Relaxed point defects in GaTe (R3m)

Each is one defect in a periodic cell, named by the atoms that it adds and removes. Nearby atoms may have rearranged, and its site needn't be the most stable one. Unless it was free, the lattice is the bulk crystal's, which may come from another functional.

One Ga vacancy (Ga23Te24, charge -1), relaxed in r2SCAN+rVV10:
47
Lattice="-8.1418 2.3503 -8.4601 -2.0355 -8.2262 -8.4601 -10.1773 1.1752 8.4601" pbc="T T T"
Ga -10.177 -5.894 -15.725
Te -12.052 -4.781 -13.562
Te -8.3 -4.794 -13.553
Te -14.25 -3.519 -9.757
Te -10.18 -3.535 -9.78
Te -6.127 -3.535 -9.786
Te -3.928 -7.121 -9.434
Te -8.139 0.164 -9.436
Ga -16.282 -4.698 -8.482
Ga -12.21 -4.694 -8.488
Ga -8.144 -4.703 -8.507
Ga -4.095 -4.686 -8.48
Ga -10.167 -1.204 -8.491
Ga -8.137 -4.696 -6.058
Ga -10.168 -1.201 -6.057
Ga -6.097 -1.195 -6.052
Ga -16.282 -4.697 -6.048
Ga -12.214 -4.694 -6.045
Ga -4.083 -4.691 -6.043
Ga -14.25 -1.182 -6.036
Te -8.135 0.167 -5.111
Te -8.144 -7.037 -4.785
Te -14.251 -3.53 -4.767
Te -10.17 -3.542 -4.774
Te -6.122 -3.533 -4.764
Te -2.027 -3.512 -4.787
Te -16.28 0.004 -4.772
Te -12.209 0 -4.809
Te -4.059 -0.002 -4.782
Te -4.075 -2.352 -1.268
Te -12.21 -2.338 -1.263
Te -8.141 -2.347 -1.293
Te -14.244 1.174 -1.287
Te -10.174 1.179 -1.284
Te -6.113 1.181 -1.32
Te -10.349 -5.967 -0.957
Ga -10.167 -3.527 -0.011
Ga -6.106 -3.529 -0.021
Ga -16.282 -0.023 -0.028
Ga -12.211 0.008 -0.017
Ga -8.129 0.001 -0.028
Ga -4.084 0.019 -0.028
Ga -10.167 -3.529 2.423
Ga -12.206 0.008 2.417
Ga -8.137 0 2.414
Ga -4.075 0.019 2.404
Te -10.169 1.184 3.679

One Ga vacancy (Ga23Te24, charge -3), loosely relaxed in r2SCAN+rVV10:
47
Lattice="-8.1418 2.3503 -8.4601 -2.0355 -8.2262 -8.4601 -10.1773 1.1752 8.4601" pbc="T T T"
Ga -10.223 -5.869 -15.655
Te -8.221 -4.747 -13.327
Te -12.169 -4.71 -13.248
Te -4.039 -7.049 -9.664
Te -14.239 -3.519 -9.678
Te -10.173 -3.541 -9.694
Te -6.106 -3.532 -9.717
Te -8.125 0.066 -9.601
Ga -4.104 -4.759 -8.434
Ga -16.314 -4.662 -8.41
Ga -12.202 -4.701 -8.435
Ga -8.122 -4.702 -8.445
Ga -14.226 -1.163 -8.435
Ga -10.1 -1.164 -8.443
Ga -6.165 -1.189 -8.435
Ga -4.09 -4.76 -5.998
Ga -16.312 -4.661 -5.983
Ga -12.204 -4.699 -6.004
Ga -8.118 -4.695 -6.007
Ga -14.223 -1.16 -6.005
Ga -10.102 -1.164 -6.012
Ga -6.152 -1.178 -6.007
Te -8.124 0.07 -4.854
Te -8.148 -7.05 -4.761
Te -10.167 -3.537 -4.755
Te -2.04 -3.538 -4.754
Te -12.178 0.023 -4.789
Te -14.224 -3.508 -4.741
Te -6.1 -3.527 -4.736
Te -16.263 0.006 -4.74
Te -4.09 0.008 -4.749
Te -12.216 -2.359 -1.187
Te -8.14 -2.349 -1.222
Te -4.045 -2.332 -1.205
Te -14.26 1.181 -1.191
Te -10.199 1.16 -1.214
Te -6.123 1.172 -1.232
Te -10.247 -5.915 -1.092
Ga -8.136 -0.005 0.028
Ga -4.008 0.06 0.015
Ga -10.158 -3.578 0.05
Ga -12.237 -0.011 0.054
Ga -4.006 0.063 2.449
Ga -10.159 -3.573 2.478
Ga -12.238 -0.009 2.481
Ga -8.141 -0.003 2.457
Te -10.184 1.171 3.712

One Ga vacancy (Ga23Te24, charge -2, atomic moments summing to 0.7 μB), relaxed in r2SCAN+rVV10:
47
Lattice="-8.1418 2.3503 -8.4601 -2.0355 -8.2262 -8.4601 -10.1773 1.1752 8.4601" pbc="T T T"
Ga -10.185 -5.893 -15.653
Te -8.26 -4.765 -13.42
Te -12.104 -4.748 -13.405
Te -14.238 -3.521 -9.698
Te -10.174 -3.543 -9.719
Te -6.123 -3.532 -9.738
Te -3.975 -7.09 -9.499
Te -8.136 0.115 -9.471
Ga -16.294 -4.673 -8.422
Ga -12.2 -4.695 -8.435
Ga -8.13 -4.699 -8.449
Ga -4.108 -4.715 -8.435
Ga -14.232 -1.172 -8.437
Ga -10.138 -1.198 -8.438
Ga -6.135 -1.201 -8.436
Ga -16.293 -4.676 -5.989
Ga -12.209 -4.699 -5.996
Ga -8.122 -4.695 -6.004
Ga -4.089 -4.716 -6
Ga -14.237 -1.17 -5.997
Ga -10.133 -1.188 -6.006
Ga -6.124 -1.193 -6.001
Te -8.127 0.12 -4.958
Te -12.192 0.011 -4.778
Te -8.148 -7.039 -4.738
Te -14.234 -3.516 -4.727
Te -10.168 -3.543 -4.738
Te -6.108 -3.531 -4.716
Te -2.033 -3.525 -4.746
Te -16.27 0.01 -4.729
Te -4.075 0.003 -4.74
Te -6.118 1.184 -1.255
Te -12.214 -2.347 -1.197
Te -8.133 -2.342 -1.236
Te -4.054 -2.343 -1.213
Te -14.256 1.182 -1.21
Te -10.189 1.172 -1.22
Te -10.301 -5.939 -0.992
Ga -10.157 -3.546 0.041
Ga -12.228 0 0.045
Ga -8.127 0.003 0.022
Ga -4.055 0.038 0.019
Ga -10.159 -3.543 2.473
Ga -12.221 0.001 2.476
Ga -8.133 0.001 2.459
Ga -4.052 0.041 2.451
Te -10.172 1.173 3.722

One Te vacancy (Ga24Te23, charge -2), loosely relaxed in r2SCAN+rVV10:
47
Lattice="-8.1418 2.3503 -8.4601 -2.0355 -8.2262 -8.4601 -10.1773 1.1752 8.4601" pbc="T T T"
Ga -9.985 -5.351 -14.442
Te -12.288 -4.61 -13.25
Te -14.21 -3.515 -9.754
Te -4.101 -7.009 -9.724
Te -10.16 -3.526 -9.722
Te -6.129 -3.521 -9.723
Te -8.164 0.032 -9.743
Ga -16.275 -4.724 -8.49
Ga -12.203 -4.707 -8.477
Ga -10.174 -1.148 -8.491
Ga -8.137 -4.703 -8.433
Ga -4.115 -4.693 -8.399
Ga -14.216 -1.188 -8.434
Ga -12.173 -4.681 -6.05
Ga -16.383 -4.298 -6.056
Ga -10.115 -1.031 -6.057
Ga -6.126 -1.022 -6.062
Ga -8.135 -4.665 -6.004
Ga -4.106 -4.582 -5.966
Ga -18.209 -2.514 -5.985
Ga -14.24 -1.144 -5.994
Te -8.095 0.283 -4.869
Te -8.171 -7.069 -4.801
Te -2.012 -3.572 -4.804
Te -14.167 -3.503 -4.787
Te -10.153 -3.427 -4.811
Te -6.154 -3.372 -4.768
Te -16.412 -0.212 -4.836
Te -12.189 0.055 -4.784
Te -4.136 0.233 -4.849
Te -10.165 -5.974 -1.442
Te -4.084 -2.336 -1.303
Te -14.219 1.117 -1.294
Te -10.18 1.136 -1.209
Te -6.156 1.172 -1.238
Te -12.146 -2.437 -1.081
Te -8.221 -2.439 -1.116
Ga -12.191 -7.002 0.039
Ga -16.302 0.032 -0.034
Ga -4.073 0.003 -0.029
Ga -8.156 -0.057 0.068
Ga -12.227 -0.033 0.07
Ga -10.174 -3.821 0.211
Ga -4.077 0.04 2.399
Ga -8.2 -0.15 2.496
Ga -12.271 -0.007 2.498
Te -10.188 1.188 3.672

One Te vacancy (Ga24Te23, charge -4), loosely relaxed in r2SCAN+rVV10:
47
Lattice="-8.1418 2.3503 -8.4601 -2.0355 -8.2262 -8.4601 -10.1773 1.1752 8.4601" pbc="T T T"
Ga -10.145 -5.879 -16.862
Ga -9.683 -5.524 -14.417
Te -12.176 -4.664 -13.318
Te -8.146 0.006 -9.851
Te -14.209 -3.489 -9.815
Te -10.169 -3.537 -9.795
Te -6.107 -3.527 -9.77
Te -4.093 -7.003 -9.747
Ga -10.164 -1.142 -8.582
Ga -16.258 -4.778 -8.49
Ga -12.223 -4.686 -8.528
Ga -8.136 -4.695 -8.508
Ga -14.231 -1.182 -8.453
Ga -4.098 -4.691 -8.409
Ga -12.243 -4.637 -6.1
Ga -8.128 -4.626 -6.077
Ga -16.703 -4.307 -6.086
Ga -10.126 -1.077 -6.143
Ga -6.101 -1.055 -6.106
Ga -4.06 -4.617 -5.973
Ga -14.266 -1.127 -6.023
Ga -18.267 -2.482 -5.088
Te -14.269 -3.504 -4.879
Te -10.182 -3.445 -4.879
Te -16.351 -0.015 -4.905
Te -12.163 0.051 -4.852
Te -8.129 0.13 -4.897
Te -8.111 -6.969 -4.817
Te -6.152 -3.398 -4.819
Te -2.058 -3.436 -4.798
Te -4.171 0.229 -4.841
Te -10.156 -5.948 -1.375
Te -14.207 1.067 -1.397
Te -4.106 -2.308 -1.328
Te -6.15 1.177 -1.308
Te -10.208 1.138 -1.232
Te -8.304 -2.473 -0.974
Te -12.064 -2.493 -0.949
Ga -16.285 0.036 -0.098
Ga -4.068 0.034 -0.051
Ga -8.153 -0.029 0.036
Ga -12.261 -0.052 0.055
Ga -10.166 -4.037 0.726
Ga -4.029 0.08 2.386
Ga -8.121 -0.006 2.459
Ga -12.335 0.067 2.48
Te -10.196 1.241 3.614

One Te vacancy (Ga24Te23, charge -3, atomic moments summing to 0.6 μB), loosely relaxed in r2SCAN+rVV10:
47
Lattice="-8.1418 2.3503 -8.4601 -2.0355 -8.2262 -8.4601 -10.1773 1.1752 8.4601" pbc="T T T"
Ga -10.174 -5.855 -16.878
Ga -9.911 -5.447 -14.425
Te -12.257 -4.633 -13.274
Te -4.108 -6.993 -9.752
Te -14.21 -3.499 -9.787
Te -10.167 -3.534 -9.753
Te -8.158 0.016 -9.802
Te -6.113 -3.517 -9.745
Ga -16.266 -4.744 -8.485
Ga -12.219 -4.695 -8.496
Ga -8.132 -4.696 -8.47
Ga -10.167 -1.145 -8.534
Ga -4.105 -4.691 -8.405
Ga -14.227 -1.189 -8.435
Ga -12.194 -4.673 -6.07
Ga -16.464 -4.296 -6.05
Ga -10.121 -1.063 -6.097
Ga -6.113 -1.028 -6.086
Ga -8.119 -4.647 -6.041
Ga -4.075 -4.596 -5.97
Ga -14.257 -1.133 -6
Ga -18.249 -2.513 -5.638
Te -16.39 -0.123 -4.865
Te -8.121 0.2 -4.88
Te -8.133 -7.016 -4.809
Te -14.182 -3.496 -4.808
Te -2.021 -3.51 -4.8
Te -10.16 -3.446 -4.843
Te -6.146 -3.378 -4.8
Te -12.174 0.05 -4.816
Te -4.156 0.242 -4.836
Te -10.165 -5.973 -1.397
Te -4.097 -2.326 -1.308
Te -14.214 1.101 -1.342
Te -6.152 1.179 -1.274
Te -10.2 1.137 -1.207
Te -8.258 -2.457 -1.052
Te -12.105 -2.461 -1.022
Ga -16.295 0.043 -0.066
Ga -4.07 0.022 -0.046
Ga -12.254 -0.041 0.072
Ga -8.151 -0.041 0.058
Ga -10.173 -3.901 0.432
Ga -4.059 0.053 2.386
Ga -8.149 -0.091 2.487
Ga -12.309 0.025 2.502
Te -10.188 1.202 3.645

One interstitial Ga atom (Ga25Te24, charge +3), relaxed in r2SCAN+rVV10:
49
Lattice="-8.1418 2.3503 -8.4601 -2.0355 -8.2262 -8.4601 -10.1773 1.1752 8.4601" pbc="T T T"
Ga -10.208 -5.898 -14.449
Te -12.232 -4.683 -13.201
Te -8.16 -4.719 -13.221
Te -4.079 -7.12 -9.797
Te -10.204 -3.526 -9.802
Te -8.206 0.021 -9.803
Te -6.091 -3.526 -9.697
Te -14.274 -3.429 -9.499
Ga -8.177 -4.72 -8.571
Ga -10.098 -1.25 -8.469
Ga -16.399 -4.761 -8.433
Ga -12.129 -4.716 -8.434
Ga -8.204 2.303 -8.437
Ga -14.276 -1.184 -8.014
Ga -8.361 -4.825 -6.159
Ga -3.842 -4.824 -6.173
Ga -6.108 -0.94 -6.185
Ga -16.278 -4.705 -5.97
Ga -12.264 -4.677 -5.983
Ga -10.188 -1.175 -6.014
Ga -14.255 -1.182 -5.629
Te -6.108 -3.535 -5.37
Te -8.141 -7.051 -4.762
Te -10.191 -3.527 -4.773
Te -2.05 -3.515 -4.75
Te -8.138 -0.037 -4.752
Te -4.075 -0.035 -4.767
Te -12.13 0.055 -4.679
Te -14.272 -3.607 -4.621
Te -16.359 0.024 -4.616
Ga -6.114 -3.52 -2.7
Te -12.155 -2.338 -1.352
Te -10.24 -5.915 -1.255
Te -14.205 1.207 -1.349
Te -6.114 1.162 -1.342
Te -10.156 1.185 -1.243
Te -8.077 -2.406 -1.041
Te -4.177 -2.395 -1.016
Ga -14.163 -3.58 -0.132
Ga -16.286 0.079 -0.143
Ga -10.276 -3.606 0.033
Ga -12.216 -0.015 -0.033
Ga -8.099 0.085 0.032
Ga -4.089 0.122 0.004
Ga -12.228 -0.016 2.397
Ga -4.069 -0.001 2.45
Ga -10.167 -3.524 2.495
Ga -8.136 -0.048 2.487
Te -10.189 1.17 3.637

One interstitial Ga atom (Ga25Te24, charge -1), loosely relaxed in r2SCAN+rVV10:
49
Lattice="-8.1418 2.3503 -8.4601 -2.0355 -8.2262 -8.4601 -10.1773 1.1752 8.4601" pbc="T T T"
Ga -10.202 -5.867 -14.493
Te -12.221 -4.7 -13.223
Te -8.165 -4.74 -13.211
Te -4.122 -7.055 -9.717
Te -14.276 -3.523 -9.697
Te -10.212 -3.5 -9.689
Te -6.18 -3.51 -9.699
Te -8.202 0.015 -9.689
Ga -2.068 -8.205 -8.467
Ga -16.356 -4.671 -8.473
Ga -12.234 -4.698 -8.432
Ga -8.188 -4.715 -8.437
Ga -14.276 -1.18 -8.444
Ga -6.112 -1.182 -8.393
Ga -10.22 -1.148 -8.435
Ga -12.233 -4.772 -6.007
Ga -16.335 -4.749 -6.049
Ga -8.18 -4.685 -6.012
Ga -4.144 -4.715 -6.05
Ga -14.288 -1.206 -6.021
Ga -10.248 -1.163 -6.01
Ga -6.238 -1.086 -5.947
Te -14.29 -3.563 -4.801
Te -10.222 -3.517 -4.768
Te -6.159 -3.5 -4.763
Te -2.081 -3.518 -4.818
Te -16.304 -0.042 -4.755
Te -4.094 -0.004 -4.799
Te -8.063 -6.993 -4.696
Te -12.284 -0.006 -4.749
Te -8.285 0.051 -4.701
Te -12.26 -2.396 -1.389
Te -10.23 -5.855 -1.294
Te -14.376 1.247 -1.336
Te -10.136 1.217 -1.289
Te -8.165 -2.343 -1.228
Te -4.115 -2.341 -1.245
Te -6.155 1.158 -1.191
Ga -12.269 0.036 -0.159
Ga -14.283 -3.456 -0.013
Ga -10.246 -3.467 -0.005
Ga -4.096 0.006 0.026
Ga -8.231 -0.045 0.125
Ga -13.808 -0.773 1.689
Ga -10.732 -0.778 1.702
Ga -10.21 -3.57 2.424
Ga -4.071 -0.002 2.454
Ga -8.067 0.046 2.562
Te -10.205 1.132 3.698

One interstitial Ga atom (Ga25Te24, charge -3), relaxed in r2SCAN+rVV10:
49
Lattice="-8.1418 2.3503 -8.4601 -2.0355 -8.2262 -8.4601 -10.1773 1.1752 8.4601" pbc="T T T"
Te -12.229 -4.756 -13.345
Te -8.211 -4.723 -13.266
Te -8.176 0.019 -9.994
Te -4.223 -6.968 -9.79
Te -10.297 -3.49 -9.806
Te -14.369 -3.515 -9.656
Te -6.192 -3.511 -9.739
Ga -4.147 -4.662 -8.495
Ga -12.269 -4.64 -8.491
Ga -6.256 -1.09 -8.531
Ga -10.275 -0.959 -8.477
Ga -8.273 -4.527 -8.403
Ga -16.507 -4.741 -8.345
Ga -8.818 -2.032 -6.769
Ga -6.703 1.552 -6.756
Ga -9.96 1.113 -6.722
Ga -4.105 -4.792 -6.075
Ga -12.189 -4.621 -6.062
Ga -6.128 -1.23 -6.106
Ga -8.227 -4.774 -5.97
Ga -14.194 -1.069 -6.037
Ga -16.218 -4.603 -5.928
Te -12.179 0.084 -4.854
Te -6.117 -3.596 -4.814
Te -2.094 -3.534 -4.827
Te -10.202 -3.429 -4.817
Te -16.327 0.009 -4.808
Te -8.168 -0.003 -4.848
Te -4.1 0.005 -4.791
Te -14.155 -3.404 -4.741
Te -8.324 -7.066 -4.619
Te -10.239 -5.814 -1.301
Te -12.257 -2.321 -1.263
Te -4.238 -2.238 -1.327
Te -6.201 1.272 -1.252
Te -8.218 -2.293 -1.238
Te -14.272 1.203 -1.24
Te -10.241 1.201 -1.248
Ga -10.231 -3.521 0.001
Ga -6.168 -3.499 -0.002
Ga -12.263 0.015 0.005
Ga -0.202 -0.038 -0.031
Ga -8.177 0.069 0.003
Ga -4.154 0.058 0.058
Ga -10.21 -3.57 2.426
Ga -12.262 0.013 2.425
Ga -8.216 0.021 2.436
Ga -4.262 0.114 2.52
Te -10.248 1.232 3.652

One interstitial Ga atom (Ga25Te24, charge +2, atomic moments summing to 0.7 μB), relaxed in r2SCAN+rVV10:
49
Lattice="-8.1418 2.3503 -8.4601 -2.0355 -8.2262 -8.4601 -10.1773 1.1752 8.4601" pbc="T T T"
Ga -10.201 -5.903 -14.457
Te -12.22 -4.673 -13.216
Te -8.167 -4.724 -13.193
Te -4.088 -7.132 -9.801
Te -10.236 -3.518 -9.799
Te -8.22 0.014 -9.809
Te -6.107 -3.532 -9.721
Te -14.262 -3.483 -9.467
Ga -8.21 -4.739 -8.605
Ga -16.373 -4.757 -8.393
Ga -12.129 -4.719 -8.373
Ga -10.117 -1.244 -8.442
Ga -8.195 2.304 -8.445
Ga -14.259 -1.171 -8.087
Ga -8.367 -4.824 -6.193
Ga -3.836 -4.827 -6.221
Ga -6.111 -0.939 -6.223
Ga -10.173 -1.188 -6
Ga -16.286 -4.714 -5.95
Ga -12.222 -4.686 -5.934
Ga -14.248 -1.173 -5.696
Te -6.098 -3.536 -5.533
Te -4.089 -0.053 -4.77
Te -8.124 -0.037 -4.752
Te -8.129 -7.019 -4.736
Te -10.149 -3.525 -4.728
Te -2.081 -3.513 -4.744
Te -12.132 0.055 -4.687
Te -14.266 -3.584 -4.634
Te -16.343 0.019 -4.625
Ga -6.164 -3.547 -2.793
Te -12.139 -2.329 -1.355
Te -6.129 1.124 -1.332
Te -14.196 1.221 -1.343
Te -10.218 -5.899 -1.216
Te -10.148 1.194 -1.21
Te -8.129 -2.384 -1.006
Te -4.136 -2.378 -1.045
Ga -14.16 -3.581 -0.174
Ga -16.288 0.083 -0.175
Ga -12.214 -0.011 -0.024
Ga -4.091 0.096 0.024
Ga -10.277 -3.586 0.082
Ga -8.114 0.074 0.085
Ga -12.22 -0.012 2.41
Ga -10.192 -3.527 2.525
Ga -8.132 -0.019 2.525
Ga -4.073 0.017 2.459
Te -10.197 1.163 3.698

One interstitial Ga atom (Ga25Te24, charge -2, atomic moments summing to 0.6 μB), relaxed in r2SCAN+rVV10:
49
Lattice="-8.1418 2.3503 -8.4601 -2.0355 -8.2262 -8.4601 -10.1773 1.1752 8.4601" pbc="T T T"
Te -12.226 -4.767 -13.353
Te -8.186 -4.715 -13.228
Te -8.156 0.01 -10.02
Te -4.213 -6.983 -9.77
Te -10.311 -3.46 -9.794
Te -14.375 -3.515 -9.681
Te -6.188 -3.494 -9.734
Ga -4.145 -4.656 -8.493
Ga -12.284 -4.649 -8.489
Ga -6.269 -1.094 -8.5
Ga -10.232 -0.947 -8.55
Ga -16.455 -4.722 -8.371
Ga -8.273 -4.547 -8.445
Ga -8.845 -1.978 -6.729
Ga -9.945 1.016 -6.669
Ga -6.774 1.557 -6.67
Ga -4.086 -4.797 -6.078
Ga -12.193 -4.636 -6.063
Ga -6.117 -1.186 -6.056
Ga -8.216 -4.679 -5.995
Ga -14.187 -1.08 -6.037
Ga -16.241 -4.637 -5.933
Te -6.088 -3.582 -4.809
Te -2.078 -3.546 -4.827
Te -14.183 -3.433 -4.763
Te -10.227 -3.42 -4.804
Te -16.303 0.02 -4.809
Te -8.184 -0.026 -4.76
Te -4.061 -0.006 -4.764
Te -12.2 0.125 -4.841
Te -8.301 -6.999 -4.704
Te -10.27 -5.842 -1.254
Te -12.258 -2.321 -1.271
Te -8.216 -2.318 -1.25
Te -4.23 -2.244 -1.329
Te -10.25 1.209 -1.267
Te -6.226 1.273 -1.274
Te -14.296 1.197 -1.23
Ga -10.236 -3.52 0.006
Ga -6.168 -3.504 -0.001
Ga -0.224 -0.102 -0.044
Ga -12.265 0.018 -0.005
Ga -8.202 0.048 -0.015
Ga -4.19 0.073 0.018
Ga -10.19 -3.567 2.431
Ga -12.24 -0.003 2.418
Ga -8.212 0.026 2.417
Ga -4.244 0.13 2.481
Te -10.235 1.226 3.65

One interstitial Te atom (Ga24Te25, charge +2, atomic moments summing to 1.2 μB), loosely relaxed in r2SCAN+rVV10:
49
Lattice="-8.1418 2.3503 -8.4601 -2.0355 -8.2262 -8.4601 -10.1773 1.1752 8.4601" pbc="T T T"
Ga -10.102 -5.906 -14.322
Te -12.182 -4.702 -13.166
Te -8.098 -4.618 -13.157
Te -6.089 -3.587 -9.762
Te -14.269 -3.517 -9.765
Te -10.124 -3.474 -9.751
Te -8.075 -0.079 -9.53
Te -4.067 -7.152 -9.304
Ga -16.31 -4.693 -8.551
Ga -12.188 -4.671 -8.572
Ga -8.137 -4.734 -8.475
Ga -14.391 -1.287 -8.33
Ga -10.168 -1.23 -8.32
Ga -7.976 2.265 -8.268
Ga -12.193 -4.563 -6.139
Ga -16.312 -4.532 -6.121
Ga -4.13 -4.773 -6.009
Ga -8.16 -4.722 -6.033
Ga -6.184 -1.278 -6.028
Ga -14.284 -1.194 -5.901
Ga -10.17 -1.176 -5.904
Te -2.08 -3.366 -4.99
Te -8.206 -7.023 -4.695
Te -14.249 -3.579 -4.75
Te -10.178 -3.557 -4.745
Te -6.113 -3.585 -4.74
Te -12.235 -0.033 -4.664
Te -8.094 -0.049 -4.665
Te -16.317 0.052 -4.73
Te -2.037 -0.964 -2.911
Te -12.196 -2.397 -1.386
Te -14.316 1.188 -1.358
Te -10.079 1.22 -1.394
Te -10.246 -5.883 -1.286
Te -8.14 -2.411 -1.292
Te -6.032 1.149 -1.307
Te -4.161 -2.419 -1.007
Ga -12.179 0.034 -0.322
Ga -8.097 -0.031 -0.113
Ga -10.195 -3.529 -0.036
Ga -14.197 -3.372 -0.008
Ga -16.165 -0.125 0.027
Ga -4.234 -0.065 0.221
Ga -12.231 0.112 2.065
Ga -8.014 -0.045 2.318
Ga -10.129 -3.497 2.414
Ga -4.12 -0.008 2.625
Te -10.137 1.208 3.335
Te -14.284 1.247 3.383

One interstitial Te atom (Ga24Te25, charge +4), relaxed in r2SCAN+rVV10:
49
Lattice="-8.1418 2.3503 -8.4601 -2.0355 -8.2262 -8.4601 -10.1773 1.1752 8.4601" pbc="T T T"
Ga -10.055 -5.891 -16.733
Ga -10.131 -5.881 -14.317
Te -12.191 -4.686 -13.126
Te -8.108 -4.632 -13.145
Te -6.103 -3.568 -9.745
Te -14.259 -3.529 -9.735
Te -10.15 -3.485 -9.722
Te -8.085 -0.046 -9.477
Te -4.049 -7.116 -9.448
Ga -16.308 -4.73 -8.548
Ga -12.184 -4.709 -8.526
Ga -8.146 -4.729 -8.467
Ga -14.402 -1.256 -8.416
Ga -10.118 -1.274 -8.26
Ga -12.212 -4.568 -6.066
Ga -16.318 -4.532 -6.088
Ga -4.188 -4.811 -6.03
Ga -8.191 -4.739 -6.022
Ga -6.206 -1.247 -6.011
Ga -14.22 -1.121 -5.963
Ga -10.158 -1.205 -5.844
Te -2.094 -3.423 -5.072
Te -6.139 -3.573 -4.77
Te -14.26 -3.501 -4.794
Te -8.212 -7.028 -4.68
Te -10.181 -3.591 -4.69
Te -16.292 0.026 -4.744
Te -12.217 -0.001 -4.673
Te -8.094 -0.022 -4.654
Te -2.071 -1.171 -2.96
Te -12.191 -2.408 -1.418
Te -14.301 1.198 -1.415
Te -10.072 1.225 -1.399
Te -10.218 -5.897 -1.271
Te -8.154 -2.367 -1.302
Te -6.047 1.148 -1.272
Te -4.044 -2.362 -0.977
Ga -12.178 0.021 -0.381
Ga -10.194 -3.531 -0.057
Ga -8.127 -0.007 -0.066
Ga -14.188 -3.376 -0.036
Ga -16.105 -0.101 -0.006
Ga -4.162 0.031 0.212
Ga -12.249 0.066 2.003
Ga -10.089 -3.533 2.397
Ga -8.052 -0.042 2.388
Ga -4.103 0.023 2.626
Te -14.235 1.218 3.395
Te -10.252 1.153 3.428

One interstitial Te atom (Ga24Te25, charge -2), loosely relaxed in r2SCAN+rVV10:
49
Lattice="-8.1418 2.3503 -8.4601 -2.0355 -8.2262 -8.4601 -10.1773 1.1752 8.4601" pbc="T T T"
Ga -10.135 -5.841 -14.459
Te -12.223 -4.634 -13.301
Te -8.107 -4.667 -13.151
Te -10.36 -3.508 -9.98
Te -14.359 -3.466 -9.714
Te -4.09 -6.976 -9.612
Te -8.095 -0.066 -9.598
Ga -12.257 -4.656 -8.586
Ga -10.112 -1.386 -8.457
Ga -16.299 -4.639 -8.376
Ga -8.191 2.322 -8.41
Ga -9.534 -5.538 -8.068
Te -7.326 -4.198 -7.663
Ga -12.029 -4.719 -6.154
Ga -16.234 -4.631 -5.966
Ga -4.08 -4.562 -6.027
Ga -10.102 -1.27 -6.036
Ga -5.976 -1.236 -6.018
Ga -14.197 -1.132 -6.048
Ga -7.937 -4.588 -5.265
Te -14.114 -3.503 -4.841
Te -1.932 -3.483 -4.793
Te -12.13 0.04 -4.844
Te -8.079 -0.022 -4.84
Te -16.212 0.102 -4.827
Te -3.958 0.063 -4.752
Te -8.141 -7.14 -4.592
Te -10.236 -3.494 -4.55
Te -5.79 -3.332 -4.328
Te -15.699 -2.011 -1.836
Te -6.142 0.972 -1.524
Te -8.127 -2.479 -1.307
Te -10.193 1.16 -1.303
Te -10.228 -5.929 -1.206
Te -12.074 -2.374 -1.163
Te -14.167 1.293 -1.17
Te -3.93 -2.313 -1.13
Ga -8.114 -0.075 -0.144
Ga -10.095 -3.591 0.047
Ga -6.031 -3.482 -0.016
Ga -14.355 -3.358 -0.029
Ga -16.161 -0.154 -0.037
Ga -12.184 -0.004 0
Ga -4.177 0.1 -0.021
Ga -8.061 0.148 2.285
Ga -12.151 0.032 2.411
Ga -4.101 0.08 2.403
Ga -10.077 -3.52 2.456
Te -10.1 1.204 3.62

One interstitial Te atom (Ga24Te25, charge -4), loosely relaxed in r2SCAN+rVV10:
49
Lattice="-8.1418 2.3503 -8.4601 -2.0355 -8.2262 -8.4601 -10.1773 1.1752 8.4601" pbc="T T T"
Ga -10.058 -5.815 -14.539
Te -12.133 -4.638 -13.359
Te -14.179 -4.253 -10.504
Te -9.997 -3.466 -9.853
Te -6.046 -3.537 -9.755
Te -3.947 -6.888 -9.658
Ga -12.309 -4.261 -8.672
Ga -10.086 -0.985 -8.742
Ga -15.991 -4.157 -8.608
Ga -8.078 -4.717 -8.543
Te -12.865 -1.684 -8.105
Ga -15.471 -1.778 -7.858
Ga -10.285 -1.02 -6.277
Ga -16.162 -4.651 -6.21
Ga -12.294 -4.616 -6.249
Ga -8.11 -4.612 -6.132
Ga -6.093 -1.167 -6.068
Ga -4.017 -4.573 -6.044
Ga -14.342 -1.049 -5.779
Te -8.126 -7.01 -4.961
Te -10.203 -3.409 -5.021
Te -18.185 -3.469 -4.875
Te -1.924 -3.483 -4.865
Te -8.115 0.055 -4.865
Te -4.058 0.062 -4.871
Te -6.097 -3.489 -4.757
Te -14.205 -3.556 -4.69
Te -12.127 0.134 -4.647
Te -16.433 0.152 -4.4
Te -3.293 -1.852 -2.003
Te -8.032 -2.375 -1.388
Te -10.137 -5.725 -1.329
Te -12.183 -2.172 -1.277
Te -6.039 1.102 -1.198
Te -14.202 1.225 -1.209
Te -9.937 1.214 -1.179
Te -18.022 1.296 -1.248
Ga -10.124 -3.356 -0.108
Ga -3.9 -0.131 -0.14
Ga -12.086 0.191 -0.057
Ga -12.08 -6.958 -0.023
Ga -14.146 -3.387 0.006
Ga -8.085 -0.166 0.014
Ga -16.108 -0.031 -0.007
Ga -4.002 -0.033 2.324
Ga -9.917 -3.445 2.351
Ga -8.158 -0.104 2.441
Ga -12.155 0.071 2.376
Te -10.119 1.284 3.597
